Relaxed structures from a DFT study of the Si vacancy at the Si core of the Frank partial of vacancy type in SiC (P63mc)

They can include metastable forms and reference structures, such as a clean host or a free molecule. Learned potentials proposed many of the starting structures, and made any amorphous part.

The defect in the perfect supercell (C384Si383), relaxed in r2SCAN:
767
Lattice="15.992 -20.1532 0 15.992 20.1532 0 0 0 12.3107" pbc="T T T"
C 10.66 -13.227 0
C 15.992 -13.228 -0.001
C 21.323 -13.227 -0.001
Si 14.215 -12.596 -0.001
Si 19.546 -12.596 -0.001
C 8.884 -10.702 0
C 14.215 -10.701 0
C 19.546 -10.701 0
Si 10.661 -10.077 0
Si 15.992 -10.078 -0.001
Si 21.323 -10.078 0
C 10.662 -8.189 0
C 15.992 -8.189 0
C 21.323 -8.189 0
Si 7.108 -7.559 0
Si 12.438 -7.558 0
Si 17.769 -7.558 0
Si 23.1 -7.558 0
C 7.11 -5.665 0
C 12.439 -5.663 0
C 17.769 -5.663 0
C 23.1 -5.664 0.001
Si 5.333 -5.042 0
Si 10.662 -5.04 0
Si 15.992 -5.04 0
Si 21.323 -5.04 0.001
Si 26.654 -5.04 0.001
C 5.334 -3.153 0
C 10.663 -3.151 0
C 15.992 -3.151 0
C 21.323 -3.151 0.001
C 26.655 -3.15 0.002
Si 3.556 -2.526 0
Si 8.886 -2.521 0
Si 14.216 -2.52 0
Si 19.546 -2.52 0
Si 24.877 -2.52 0.001
C 30.017 -0.682 0.009
C 8.888 -0.626 -0.001
C 14.216 -0.625 0
C 19.545 -0.626 0
C 24.876 -0.625 0.001
Si 5.34 -0.002 -0.001
Si 10.664 -0.002 0
Si 15.992 -0.002 0
Si 21.322 -0.002 0.001
Si 26.654 -0.002 0.002
C 10.663 1.887 0
C 15.992 1.887 0
C 21.322 1.887 0.001
C 26.653 1.888 0.001
Si 7.111 2.519 -0.001
Si 12.439 2.518 0
Si 17.769 2.518 0
Si 23.099 2.518 0.001
Si 28.429 2.52 0
C 7.109 4.413 -0.001
C 12.439 4.413 0
C 17.769 4.412 0
C 23.099 4.413 0
C 28.429 4.415 -0.001
Si 5.333 5.038 -0.001
Si 10.662 5.037 0
Si 15.992 5.036 0
Si 21.322 5.037 0
Si 26.652 5.038 0
C 10.662 6.925 0
C 15.992 6.925 0
C 21.322 6.925 0
Si 8.885 7.556 0
Si 14.215 7.556 0
Si 19.546 7.556 0
Si 24.875 7.557 0
C 14.215 9.45 0
C 8.885 9.451 0
C 19.546 9.45 0
Si 10.661 10.074 0
Si 15.992 10.073 0
Si 21.323 10.074 0
C 10.661 11.963 0.001
C 15.992 11.961 0.001
C 21.324 11.961 0
Si 12.438 12.593 0.001
Si 17.768 12.592 0
C 12.438 14.487 0.001
C 17.768 14.487 0
Si 15.992 15.112 0
C 15.992 17.016 0.001
Si 14.212 17.625 0.006
C 15.098 -15.73 1.543
Si 13.322 -15.113 1.54
Si 18.66 -15.114 1.539
C 13.325 -13.225 1.538
C 18.658 -13.226 1.538
Si 11.548 -12.595 1.539
Si 16.88 -12.596 1.537
C 11.549 -10.701 1.539
C 16.881 -10.701 1.538
C 22.211 -10.702 1.539
Si 7.996 -10.078 1.539
Si 13.327 -10.077 1.538
Si 18.657 -10.078 1.538
C 7.997 -8.19 1.539
C 13.327 -8.189 1.539
C 18.658 -8.189 1.539
C 23.988 -8.19 1.539
Si 9.773 -7.558 1.539
Si 15.104 -7.558 1.539
Si 20.434 -7.558 1.539
Si 25.765 -7.559 1.54
C 9.774 -5.664 1.539
C 15.104 -5.663 1.539
C 20.434 -5.664 1.539
C 25.765 -5.664 1.54
Si 7.997 -5.04 1.539
Si 13.327 -5.04 1.539
Si 18.658 -5.04 1.539
Si 23.988 -5.04 1.54
C 2.672 -3.165 1.537
C 7.998 -3.152 1.539
C 13.328 -3.151 1.539
C 18.657 -3.151 1.539
C 23.988 -3.151 1.54
C 29.317 -3.162 1.546
Si 6.221 -2.521 1.539
Si 11.551 -2.52 1.539
Si 16.881 -2.52 1.539
Si 22.211 -2.52 1.54
Si 27.543 -2.521 1.542
C 6.225 -0.626 1.538
C 11.551 -0.625 1.539
C 16.881 -0.626 1.539
C 22.21 -0.625 1.54
C 27.529 -0.625 1.55
Si 2.68 0.007 1.526
Si 8 -0.002 1.538
Si 13.328 -0.002 1.539
Si 18.657 -0.002 1.539
Si 23.987 -0.002 1.54
C 2.67 1.889 1.536
C 7.999 1.887 1.538
C 13.328 1.887 1.539
C 18.657 1.887 1.539
C 23.987 1.887 1.54
C 29.311 1.893 1.545
Si 4.447 2.52 1.538
Si 9.775 2.518 1.538
Si 15.104 2.518 1.539
Si 20.434 2.518 1.539
Si 25.763 2.519 1.54
C 4.445 4.414 1.538
C 9.774 4.413 1.539
C 15.104 4.412 1.539
C 20.434 4.413 1.539
C 25.764 4.414 1.539
Si 7.997 5.037 1.538
Si 13.327 5.036 1.539
Si 18.657 5.036 1.539
Si 23.987 5.037 1.539
C 7.997 6.926 1.538
C 13.327 6.925 1.539
C 18.657 6.925 1.539
C 23.987 6.926 1.539
Si 6.22 7.557 1.538
Si 11.55 7.556 1.539
Si 16.88 7.555 1.539
Si 22.211 7.556 1.539
C 16.881 9.45 1.539
C 11.55 9.45 1.539
C 22.211 9.45 1.539
Si 7.996 10.075 1.539
Si 13.327 10.074 1.539
Si 18.657 10.074 1.539
C 13.326 11.962 1.54
C 18.658 11.962 1.539
Si 15.104 12.592 1.539
Si 20.436 12.592 1.539
C 15.104 14.487 1.539
C 20.438 14.485 1.539
Si 13.325 15.107 1.543
Si 18.661 15.106 1.539
Si 16.884 17.617 1.546
Si 15.091 -17.637 1.55
Si 29.312 0.011 1.561
C 0.981 -0.696 1.699
C 15.988 -18.263 3.079
Si 17.767 -17.636 3.074
C 17.768 -15.74 3.075
Si 15.991 -15.113 3.078
C 10.66 -13.226 3.078
C 15.992 -13.225 3.077
C 21.323 -13.227 3.077
Si 14.215 -12.595 3.077
Si 19.547 -12.596 3.077
C 8.884 -10.701 3.078
C 14.215 -10.701 3.077
C 19.546 -10.701 3.077
Si 10.661 -10.077 3.078
Si 15.992 -10.077 3.077
Si 21.323 -10.078 3.078
C 10.662 -8.189 3.078
C 15.992 -8.189 3.077
C 21.323 -8.189 3.078
Si 7.108 -7.559 3.078
Si 12.438 -7.558 3.078
Si 17.769 -7.558 3.078
Si 23.1 -7.558 3.078
C 7.109 -5.664 3.078
C 12.439 -5.663 3.078
C 17.769 -5.663 3.078
C 23.099 -5.664 3.078
Si 5.332 -5.041 3.078
Si 10.662 -5.04 3.078
Si 15.992 -5.04 3.078
Si 21.323 -5.04 3.078
Si 26.653 -5.041 3.08
C 5.332 -3.152 3.077
C 10.663 -3.151 3.078
C 15.993 -3.151 3.078
C 21.323 -3.151 3.078
C 26.652 -3.152 3.08
Si 3.554 -2.522 3.075
Si 8.886 -2.521 3.078
Si 14.216 -2.52 3.078
Si 19.546 -2.52 3.078
Si 24.875 -2.521 3.079
C 3.564 -0.626 3.078
C 8.887 -0.626 3.078
C 14.216 -0.625 3.078
C 19.545 -0.626 3.078
C 24.871 -0.626 3.081
C 30.2 -0.628 3.087
Si 5.338 -0.001 3.077
Si 10.664 -0.002 3.078
Si 15.992 -0.002 3.078
Si 21.322 -0.002 3.078
Si 26.645 0 3.086
Si 31.965 0.008 3.081
C 5.333 1.888 3.076
C 10.663 1.887 3.078
C 15.992 1.887 3.078
C 21.322 1.887 3.078
C 26.649 1.889 3.081
Si 7.11 2.519 3.077
Si 12.439 2.518 3.078
Si 17.769 2.518 3.078
Si 23.098 2.518 3.078
Si 28.424 2.523 3.082
C 7.109 4.413 3.077
C 12.439 4.413 3.078
C 17.769 4.412 3.078
C 23.099 4.413 3.078
C 28.427 4.416 3.079
Si 5.332 5.037 3.077
Si 10.662 5.037 3.078
Si 15.992 5.036 3.078
Si 21.322 5.037 3.078
Si 26.651 5.039 3.078
C 10.662 6.925 3.078
C 15.992 6.925 3.078
C 21.322 6.925 3.078
Si 8.885 7.556 3.078
Si 14.215 7.556 3.078
Si 19.546 7.556 3.078
Si 24.875 7.557 3.078
C 14.215 9.45 3.078
C 8.884 9.451 3.078
C 19.546 9.45 3.078
Si 10.661 10.074 3.078
Si 15.992 10.073 3.078
Si 21.323 10.074 3.078
C 10.661 11.962 3.078
C 15.992 11.962 3.078
C 21.323 11.962 3.078
Si 12.438 12.592 3.079
Si 17.769 12.592 3.079
C 12.437 14.485 3.081
C 17.769 14.486 3.078
Si 15.99 15.106 3.081
C 15.987 16.988 3.083
Si 14.214 17.628 3.08
Si 15.1 -17.632 4.617
C 15.102 -15.738 4.616
Si 13.325 -15.114 4.616
Si 18.657 -15.117 4.615
C 13.326 -13.226 4.616
C 18.658 -13.228 4.615
Si 11.549 -12.595 4.616
Si 16.881 -12.595 4.616
C 11.55 -10.701 4.616
C 16.881 -10.701 4.616
C 22.211 -10.702 4.616
Si 7.996 -10.078 4.617
Si 13.327 -10.077 4.616
Si 18.658 -10.077 4.616
C 7.996 -8.189 4.617
C 13.327 -8.189 4.616
C 18.658 -8.189 4.616
C 23.988 -8.19 4.617
Si 9.773 -7.558 4.616
Si 15.104 -7.558 4.616
Si 20.434 -7.558 4.617
Si 25.765 -7.559 4.617
C 9.774 -5.663 4.616
C 15.104 -5.663 4.616
C 20.434 -5.663 4.617
C 25.764 -5.665 4.618
Si 7.997 -5.04 4.616
Si 13.327 -5.04 4.616
Si 18.658 -5.04 4.617
Si 23.988 -5.04 4.618
C 2.665 -3.151 4.615
C 7.997 -3.151 4.616
C 13.328 -3.151 4.616
C 18.657 -3.151 4.617
C 23.987 -3.152 4.618
C 29.317 -3.153 4.62
Si 6.22 -2.521 4.616
Si 11.551 -2.52 4.616
Si 16.881 -2.52 4.617
Si 22.21 -2.52 4.617
Si 27.54 -2.521 4.619
C 0.885 -0.626 4.622
C 6.223 -0.626 4.617
C 11.552 -0.626 4.616
C 16.881 -0.626 4.617
C 22.208 -0.626 4.618
C 27.537 -0.625 4.621
Si 2.664 -0.003 4.613
Si 7.999 -0.002 4.616
Si 13.328 -0.002 4.616
Si 18.657 -0.002 4.617
Si 23.984 -0.001 4.619
Si 29.312 -0.001 4.623
C 2.664 1.886 4.613
C 7.998 1.887 4.616
C 13.328 1.887 4.616
C 18.657 1.887 4.617
C 23.985 1.888 4.618
C 29.315 1.889 4.618
Si 4.442 2.518 4.615
Si 9.774 2.518 4.616
Si 15.104 2.518 4.617
Si 20.433 2.518 4.617
Si 25.761 2.52 4.618
C 4.442 4.413 4.615
C 9.774 4.413 4.616
C 15.104 4.412 4.617
C 20.434 4.413 4.617
C 25.762 4.414 4.617
Si 7.997 5.037 4.616
Si 13.327 5.036 4.617
Si 18.657 5.036 4.617
Si 23.986 5.037 4.617
C 7.997 6.925 4.616
C 13.327 6.925 4.617
C 18.657 6.925 4.617
C 23.987 6.926 4.617
Si 6.22 7.557 4.616
Si 11.55 7.556 4.617
Si 16.88 7.555 4.617
Si 22.21 7.557 4.617
C 16.881 9.45 4.617
C 11.55 9.45 4.617
C 22.211 9.451 4.617
Si 7.996 10.075 4.617
Si 13.326 10.073 4.617
Si 18.657 10.074 4.617
C 13.326 11.961 4.618
C 18.658 11.962 4.617
Si 15.103 12.591 4.618
Si 20.434 12.594 4.617
C 15.102 14.484 4.62
C 20.434 14.489 4.616
Si 13.326 15.111 4.619
Si 18.657 15.113 4.616
Si 16.878 17.63 4.616
C 15.989 -18.264 6.153
Si 17.768 -17.635 6.153
C 17.768 -15.74 6.154
Si 15.992 -15.114 6.153
C 10.66 -13.226 6.155
C 15.992 -13.226 6.154
C 21.323 -13.228 6.154
Si 14.215 -12.595 6.155
Si 19.546 -12.596 6.154
C 8.884 -10.701 6.155
C 14.215 -10.7 6.155
C 19.546 -10.702 6.155
Si 10.661 -10.077 6.155
Si 15.992 -10.077 6.155
Si 21.323 -10.078 6.155
C 10.662 -8.189 6.155
C 15.992 -8.188 6.155
C 21.323 -8.189 6.155
Si 7.108 -7.558 6.155
Si 12.438 -7.558 6.155
Si 17.769 -7.558 6.155
Si 23.099 -7.559 6.156
C 7.108 -5.664 6.155
C 12.439 -5.663 6.155
C 17.769 -5.663 6.155
C 23.099 -5.664 6.156
Si 5.331 -5.04 6.155
Si 10.662 -5.04 6.155
Si 15.992 -5.04 6.155
Si 21.323 -5.04 6.156
Si 26.653 -5.041 6.157
C 5.331 -3.151 6.155
C 10.663 -3.151 6.155
C 15.993 -3.151 6.155
C 21.322 -3.151 6.156
C 26.652 -3.152 6.157
Si 3.553 -2.52 6.155
Si 8.886 -2.521 6.155
Si 14.216 -2.52 6.155
Si 19.546 -2.52 6.156
Si 24.875 -2.521 6.157
C 3.554 -0.625 6.154
C 8.888 -0.626 6.154
C 14.216 -0.625 6.155
C 19.545 -0.626 6.156
C 24.873 -0.625 6.157
C 30.203 -0.625 6.158
Si 5.332 -0.002 6.154
Si 10.664 -0.002 6.155
Si 15.992 -0.002 6.155
Si 21.321 -0.002 6.156
Si 26.649 -0.001 6.157
Si 31.978 0.001 6.156
C 5.331 1.887 6.154
C 10.663 1.887 6.155
C 15.992 1.887 6.155
C 21.321 1.887 6.156
C 26.65 1.888 6.156
Si 7.109 2.518 6.154
Si 12.44 2.518 6.155
Si 17.769 2.518 6.156
Si 23.097 2.519 6.156
Si 28.426 2.521 6.155
C 7.108 4.413 6.155
C 12.439 4.413 6.155
C 17.769 4.412 6.156
C 23.098 4.413 6.156
C 28.428 4.415 6.155
Si 5.331 5.037 6.154
Si 10.662 5.037 6.155
Si 15.992 5.036 6.155
Si 21.321 5.037 6.156
Si 26.651 5.039 6.155
C 10.662 6.925 6.155
C 15.992 6.925 6.156
C 21.322 6.925 6.155
Si 8.885 7.556 6.155
Si 14.215 7.555 6.155
Si 19.545 7.556 6.156
Si 24.875 7.557 6.155
C 14.215 9.45 6.156
C 8.885 9.451 6.155
C 19.546 9.45 6.156
Si 10.661 10.074 6.156
Si 15.992 10.073 6.156
Si 21.323 10.075 6.155
C 10.661 11.963 6.156
C 15.992 11.961 6.156
C 21.323 11.963 6.155
Si 12.438 12.593 6.156
Si 17.769 12.594 6.156
C 12.437 14.488 6.157
C 17.769 14.489 6.156
Si 15.991 15.112 6.156
C 15.991 17.001 6.157
Si 14.214 17.632 6.158
Si 15.1 -17.629 7.688
C 15.102 -15.736 7.69
Si 13.325 -15.113 7.692
Si 18.658 -15.116 7.692
C 13.326 -13.225 7.693
C 18.658 -13.227 7.693
Si 11.549 -12.595 7.694
Si 16.881 -12.594 7.692
C 11.55 -10.701 7.694
C 16.881 -10.7 7.693
C 22.211 -10.702 7.694
Si 7.996 -10.078 7.694
Si 13.327 -10.077 7.694
Si 18.658 -10.077 7.693
C 7.996 -8.189 7.694
C 13.327 -8.189 7.694
C 18.658 -8.189 7.694
C 23.988 -8.19 7.695
Si 9.773 -7.558 7.694
Si 15.104 -7.558 7.694
Si 20.434 -7.558 7.694
Si 25.765 -7.559 7.695
C 9.774 -5.663 7.694
C 15.104 -5.663 7.694
C 20.434 -5.663 7.695
C 25.764 -5.664 7.695
Si 7.997 -5.04 7.694
Si 13.327 -5.04 7.694
Si 18.658 -5.04 7.695
Si 23.988 -5.04 7.695
C 2.665 -3.15 7.695
C 7.998 -3.152 7.694
C 13.328 -3.151 7.694
C 18.657 -3.151 7.695
C 23.987 -3.151 7.695
C 29.318 -3.151 7.697
Si 6.221 -2.521 7.693
Si 11.551 -2.52 7.694
Si 16.881 -2.52 7.694
Si 22.21 -2.52 7.695
Si 27.541 -2.521 7.696
C 0.887 -0.624 7.689
C 6.225 -0.626 7.691
C 11.552 -0.625 7.694
C 16.881 -0.626 7.694
C 22.209 -0.626 7.695
C 27.539 -0.625 7.695
Si 2.666 -0.002 7.695
Si 8 -0.002 7.692
Si 13.328 -0.002 7.694
Si 18.657 -0.002 7.695
Si 23.985 -0.001 7.695
Si 29.314 0 7.693
C 2.665 1.887 7.693
C 7.998 1.887 7.693
C 13.328 1.887 7.694
C 18.657 1.887 7.695
C 23.985 1.888 7.695
C 29.316 1.89 7.693
Si 4.443 2.518 7.693
Si 9.775 2.518 7.693
Si 15.104 2.518 7.694
Si 20.433 2.518 7.695
Si 25.761 2.52 7.694
C 4.443 4.413 7.693
C 9.774 4.413 7.694
C 15.104 4.412 7.694
C 20.434 4.413 7.695
C 25.762 4.414 7.694
Si 7.997 5.037 7.693
Si 13.327 5.036 7.694
Si 18.657 5.036 7.695
Si 23.986 5.038 7.694
C 7.997 6.926 7.693
C 13.327 6.925 7.694
C 18.657 6.925 7.694
C 23.987 6.926 7.694
Si 6.22 7.557 7.693
Si 11.55 7.556 7.694
Si 16.88 7.555 7.695
Si 22.21 7.557 7.694
C 16.881 9.45 7.695
C 11.55 9.45 7.694
C 22.211 9.451 7.694
Si 7.996 10.075 7.694
Si 13.327 10.073 7.695
Si 18.657 10.074 7.694
C 13.326 11.962 7.695
C 18.658 11.962 7.694
Si 15.103 12.592 7.694
Si 20.434 12.594 7.694
C 15.102 14.486 7.694
C 20.434 14.489 7.694
Si 13.326 15.112 7.696
Si 18.657 15.113 7.695
Si 16.879 17.632 7.697
C 15.989 -18.258 9.225
Si 17.769 -17.633 9.231
C 17.768 -15.738 9.232
Si 15.991 -15.111 9.227
C 10.66 -13.226 9.233
C 15.992 -13.223 9.23
C 21.324 -13.227 9.232
Si 14.215 -12.594 9.232
Si 19.547 -12.595 9.231
C 8.884 -10.701 9.233
C 14.215 -10.7 9.232
C 19.546 -10.701 9.232
Si 10.661 -10.077 9.233
Si 15.992 -10.077 9.232
Si 21.323 -10.078 9.233
C 10.662 -8.189 9.233
C 15.992 -8.189 9.233
C 21.323 -8.189 9.233
Si 7.108 -7.559 9.233
Si 12.438 -7.558 9.233
Si 17.769 -7.558 9.233
Si 23.1 -7.558 9.233
C 7.109 -5.664 9.233
C 12.439 -5.663 9.233
C 17.769 -5.663 9.233
C 23.099 -5.664 9.234
Si 5.332 -5.041 9.233
Si 10.662 -5.04 9.233
Si 15.992 -5.04 9.233
Si 21.323 -5.04 9.234
Si 26.653 -5.04 9.234
C 5.333 -3.152 9.233
C 10.663 -3.151 9.233
C 15.992 -3.151 9.233
C 21.323 -3.151 9.234
C 26.653 -3.151 9.235
Si 3.556 -2.521 9.235
Si 8.886 -2.521 9.232
Si 14.216 -2.52 9.233
Si 19.546 -2.52 9.233
Si 24.876 -2.521 9.234
C 3.57 -0.625 9.227
C 8.887 -0.625 9.232
C 14.216 -0.626 9.233
C 19.545 -0.626 9.233
C 24.873 -0.625 9.233
C 30.204 -0.625 9.231
Si 5.342 0 9.23
Si 10.664 -0.002 9.232
Si 15.992 -0.002 9.233
Si 21.322 -0.002 9.234
Si 26.648 0 9.23
Si 31.969 0.015 9.23
C 5.335 1.888 9.231
C 10.663 1.887 9.232
C 15.992 1.887 9.233
C 21.322 1.887 9.234
C 26.649 1.889 9.232
Si 7.111 2.519 9.231
Si 12.439 2.518 9.233
Si 17.769 2.518 9.233
Si 23.098 2.519 9.234
Si 28.424 2.523 9.229
C 7.11 4.414 9.232
C 12.439 4.413 9.233
C 17.769 4.412 9.233
C 23.099 4.413 9.233
C 28.426 4.417 9.23
Si 5.333 5.038 9.231
Si 10.662 5.037 9.233
Si 15.992 5.036 9.233
Si 21.322 5.037 9.233
Si 26.65 5.039 9.232
C 10.662 6.925 9.233
C 15.992 6.925 9.233
C 21.322 6.925 9.233
Si 8.885 7.556 9.233
Si 14.215 7.556 9.233
Si 19.546 7.556 9.233
Si 24.875 7.557 9.233
C 14.215 9.45 9.233
C 8.885 9.451 9.233
C 19.546 9.45 9.233
Si 10.661 10.074 9.233
Si 15.992 10.074 9.233
Si 21.323 10.074 9.233
C 10.661 11.963 9.234
C 15.992 11.962 9.234
C 21.323 11.963 9.233
Si 12.438 12.593 9.233
Si 17.769 12.593 9.233
C 12.437 14.486 9.233
C 17.769 14.487 9.233
Si 15.991 15.109 9.232
C 15.99 16.994 9.233
Si 14.216 17.631 9.237
C 0.99 -0.682 10.613
Si 15.091 -17.629 10.75
C 15.097 -15.725 10.761
Si 13.322 -15.111 10.769
Si 18.661 -15.113 10.768
C 13.324 -13.223 10.771
C 18.658 -13.225 10.77
Si 11.548 -12.594 10.771
Si 16.88 -12.596 10.771
C 11.549 -10.7 10.772
C 16.881 -10.701 10.771
C 22.211 -10.702 10.771
Si 7.996 -10.078 10.772
Si 13.326 -10.077 10.772
Si 18.658 -10.078 10.771
C 7.997 -8.19 10.772
C 13.327 -8.189 10.772
C 18.658 -8.189 10.772
C 23.988 -8.19 10.772
Si 9.773 -7.558 10.772
Si 15.104 -7.558 10.772
Si 20.434 -7.558 10.772
Si 25.765 -7.559 10.773
C 9.774 -5.664 10.772
C 15.104 -5.663 10.772
C 20.434 -5.664 10.772
C 25.765 -5.664 10.773
Si 7.997 -5.04 10.771
Si 13.327 -5.04 10.772
Si 18.658 -5.04 10.772
Si 23.988 -5.04 10.773
C 2.672 -3.162 10.774
C 7.998 -3.152 10.771
C 13.328 -3.151 10.772
C 18.657 -3.151 10.772
C 23.988 -3.151 10.773
C 29.319 -3.159 10.771
Si 6.222 -2.521 10.771
Si 11.551 -2.52 10.771
Si 16.881 -2.52 10.772
Si 22.211 -2.52 10.773
Si 27.544 -2.52 10.773
C 6.225 -0.626 10.77
C 11.551 -0.625 10.771
C 16.881 -0.626 10.772
C 22.21 -0.625 10.773
C 27.535 -0.624 10.768
Si 2.688 0.011 10.777
Si 8.001 -0.002 10.771
Si 13.328 -0.002 10.772
Si 18.657 -0.002 10.772
Si 23.987 -0.001 10.773
Si 29.32 0.014 10.758
C 2.675 1.893 10.768
C 7.999 1.887 10.771
C 13.328 1.887 10.772
C 18.657 1.887 10.772
C 23.987 1.887 10.773
C 29.312 1.895 10.765
Si 4.45 2.522 10.769
Si 9.775 2.518 10.771
Si 15.104 2.518 10.772
Si 20.434 2.518 10.772
Si 25.763 2.519 10.772
C 4.446 4.415 10.77
C 9.774 4.413 10.771
C 15.104 4.412 10.772
C 20.434 4.413 10.772
C 25.764 4.414 10.772
Si 7.997 5.037 10.771
Si 13.327 5.036 10.772
Si 18.657 5.036 10.772
Si 23.987 5.037 10.772
C 7.997 6.926 10.771
C 13.327 6.925 10.772
C 18.657 6.925 10.772
C 23.987 6.926 10.772
Si 6.22 7.557 10.771
Si 11.55 7.556 10.772
Si 16.88 7.555 10.772
Si 22.211 7.556 10.772
C 16.881 9.45 10.772
C 11.55 9.45 10.772
C 22.211 9.451 10.772
Si 7.996 10.075 10.772
Si 13.327 10.074 10.772
Si 18.657 10.074 10.772
C 13.327 11.962 10.773
C 18.658 11.962 10.772
Si 15.104 12.592 10.773
Si 20.436 12.592 10.772
C 15.104 14.488 10.773
C 20.437 14.485 10.772
Si 13.326 15.109 10.772
Si 18.661 15.107 10.772
Si 16.887 17.625 10.772
C 15.987 -18.067 12.3
Si 17.786 -17.638 12.305
C 17.776 -15.731 12.308
Si 15.991 -15.121 12.308
C 3.566 -0.628 12.309
C 5.335 1.888 12.309
